Relaxed crystal structures

PaCo3 (Pm-3m), relaxed in r2SCAN:
{"group": "Pm-3m", "cell": {"a": 3.784}, "sites": [["Pa", "1a", 0, 0, 0], ["Co", "3c", 0, 0.5, 0.5]]}

GdCo3 (C2/m), relaxed in r2SCAN:
{"group": "C2/m", "cell": {"a": 8.997, "b": 4.903, "c": 8.499, "beta": 107.5}, "sites": [["Gd", "2a", 0, 0, 0], ["Gd", "4i", 0.1417, 0, 0.4236], ["Co", "2d", 0, 0.5, 0.5], ["Co", "4i", 0.3213, 0, 0.9843], ["Co", "4i", 0.5769, 0, 0.2403], ["Co", "8j", 0.3352, 0.2414, 0.2429]]}

LaCo3 (C2/m), relaxed in r2SCAN:
{"group": "C2/m", "cell": {"a": 9.377, "b": 5.028, "c": 8.481, "beta": 105.9}, "sites": [["La", "2a", 0, 0, 0], ["La", "4i", 0.1444, 0, 0.4265], ["Co", "2d", 0, 0.5, 0.5], ["Co", "4i", 0.3078, 0, 0.9738], ["Co", "4i", 0.5718, 0, 0.2342], ["Co", "8j", 0.3374, 0.2346, 0.2356]]}

ThCo3 (C2/m), relaxed in r2SCAN:
{"group": "C2/m", "cell": {"a": 8.78, "b": 4.869, "c": 8.87, "beta": 104.82}, "sites": [["Th", "2a", 0, 0, 0], ["Th", "4i", 0.1435, 0, 0.4121], ["Co", "2d", 0, 0.5, 0.5], ["Co", "4i", 0.3074, 0, 0.9902], ["Co", "4i", 0.5797, 0, 0.2334], ["Co", "8j", 0.3379, 0.2497, 0.2388]]}

LaCo3 (R-3m), relaxed in r2SCAN:
{"group": "R-3m", "cell": {"a": 4.888, "c": 20.509}, "sites": [["La", "6c", 0, 0, 0.2104], ["Co", "18h", 0.1664, 0.8336, 0.0471]]}

YCo3 (C2/m), relaxed in r2SCAN:
{"group": "C2/m", "cell": {"a": 8.991, "b": 4.884, "c": 8.445, "beta": 107.4}, "sites": [["Y", "2a", 0, 0, 0], ["Y", "4i", 0.1414, 0, 0.4235], ["Co", "2d", 0, 0.5, 0.5], ["Co", "4i", 0.3225, 0, 0.9869], ["Co", "4i", 0.5793, 0, 0.2423], ["Co", "8j", 0.3352, 0.2435, 0.2439]]}

YCo3 (R-3m), relaxed in PBE:
{"group": "R-3m", "cell": {"a": 4.984, "c": 24.35}, "sites": [["Y", "3a", 0, 0, 0], ["Y", "6c", 0, 0, 0.1398], ["Co", "3b", 0, 0, 0.5], ["Co", "6c", 0, 0, 0.3345], ["Co", "18h", 0.5009, 0.4991, 0.0811]]}

PuCo3 (C2/m), relaxed in r2SCAN:
{"group": "C2/m", "cell": {"a": 8.721, "b": 4.855, "c": 8.57, "beta": 108.62}, "sites": [["Pu", "2a", 0, 0, 0], ["Pu", "4i", 0.1406, 0, 0.4205], ["Co", "2d", 0, 0.5, 0.5], ["Co", "4i", 0.3389, 0, 1.002], ["Co", "4i", 0.5821, 0, 0.2444], ["Co", "8j", 0.331, 0.251, 0.2422]]}

CaCo3 (R-3m), relaxed in r2SCAN:
{"group": "R-3m", "cell": {"a": 5.13, "c": 23.497}, "sites": [["Ca", "3a", 0, 0, 0], ["Ca", "6c", 0, 0, 0.1428], ["Co", "3b", 0, 0, 0.5], ["Co", "6c", 0, 0, 0.3315], ["Co", "18h", 0.1632, 0.8368, 0.4135]]}
